Relaxed structures: Fm-3m RbF(100) on Cmcm Sr3Sn2O7(100)

2 cells of RbF(100) on 1 of Sr3Sn2O7(100), with [010] along [001]; the film is strained by +3.6% and +2.2% in the plane and −0.9% along its normal. The learned potential PET-MAD placed the film on the substrate, for up to three pairs of terminations. DFT then relaxed up to 6 Å on each side of the interface, with the rest of the substrate held and the rest of the film rigid, and the same atoms of each slab alone.

The interface (14 F, 28 O, 14 Rb, 8 Sn and 12 Sr atoms), relaxed in r2SCAN+rVV10:
76
Lattice="5.7091 0 0 0 5.7909 0 0 0 51.2" pbc="T T F"
O 1.438 1.78 6.846
O 4.27 4.007 6.846
Sr 4.271 1.554 7.066
Sr 1.43 4.234 7.068
O 5.701 0.005 8.59
O 2.845 5.782 8.604
Sn 1.426 1.437 8.844
Sn 4.282 4.35 8.845
O 0.005 2.9 9.155
O 2.86 2.887 9.162
O 1.421 1.052 10.864
Sr 4.281 1.466 10.875
Sr 1.431 4.325 10.873
O 4.282 4.738 10.864
O 0 2.896 12.585
O 2.854 2.896 12.585
Sn 1.427 1.442 12.881
Sn 4.282 4.349 12.881
O 0 0 13.123
O 2.854 0 13.123
Sr 4.282 1.51 14.695
Sr 1.427 4.281 14.695
O 1.427 1.758 14.907
O 4.282 4.033 14.907
O 4.282 1.137 17.079
O 1.427 4.654 17.079
Sr 1.427 1.386 17.29
Sr 4.282 4.405 17.29
O 0 2.896 18.863
O 2.854 2.896 18.863
Sn 4.282 1.453 19.105
Sn 1.427 4.338 19.105
O 0 0 19.401
O 2.854 0 19.401
Sr 1.486 1.439 21.113
O 4.221 1.825 21.126
O 1.367 3.966 21.126
Sr 4.341 4.352 21.113
O 0.166 0.199 22.876
O 3.02 5.593 22.876
Sn 4.243 1.456 23.142
Sn 1.388 4.335 23.142
O 2.607 2.68 23.368
O 5.461 3.111 23.368
Sr 1.251 1.363 24.992
Sr 4.106 4.429 24.992
O 4.326 1.151 25.153
O 1.472 4.641 25.153
F 1.301 1.498 27.55
F 4.156 4.294 27.55
Rb 4.142 1.432 27.744
Rb 1.288 4.359 27.744
Rb 1.303 1.455 30.446
Rb 4.157 4.334 30.446
F 4.16 1.437 30.518
F 1.305 4.352 30.518
F 1.306 1.444 33.237
Rb 4.161 1.444 33.237
Rb 1.306 4.34 33.237
F 4.161 4.34 33.237
Rb 1.306 1.444 36.005
F 4.161 1.444 36.005
F 1.306 4.34 36.005
Rb 4.161 4.34 36.005
F 1.306 1.444 38.774
Rb 4.161 1.444 38.774
Rb 1.306 4.34 38.774
F 4.161 4.34 38.774
Rb 1.317 1.454 41.542
Rb 4.171 4.349 41.542
F 4.157 1.445 41.571
F 1.302 4.341 41.571
F 1.305 1.442 44.268
Rb 4.16 1.445 44.315
Rb 1.306 4.34 44.315
F 4.159 4.338 44.268

The strained slab of Fm-3m RbF(100) alone (14 F and 14 Rb atoms), relaxed in r2SCAN+rVV10:
28
Lattice="5.7091 0 0 0 5.7909 0 0 0 30.24" pbc="T T F"
Rb 4.177 1.435 6.809
Rb 1.323 4.33 6.809
F 1.322 1.434 6.858
F 4.176 4.33 6.858
Rb 1.324 1.435 9.588
F 4.176 1.435 9.558
F 1.321 4.331 9.558
Rb 4.178 4.33 9.588
F 1.324 1.434 12.353
Rb 4.179 1.434 12.353
Rb 1.324 4.329 12.353
F 4.179 4.329 12.353
Rb 1.324 1.434 15.122
F 4.179 1.434 15.122
F 1.324 4.329 15.122
Rb 4.179 4.329 15.122
F 1.324 1.434 17.89
Rb 4.179 1.434 17.89
Rb 1.324 4.329 17.89
F 4.179 4.329 17.89
Rb 1.335 1.443 20.658
F 4.175 1.435 20.687
F 1.32 4.33 20.687
Rb 4.189 4.338 20.658
F 1.323 1.431 23.384
Rb 4.178 1.434 23.431
Rb 1.324 4.33 23.431
F 4.177 4.327 23.384
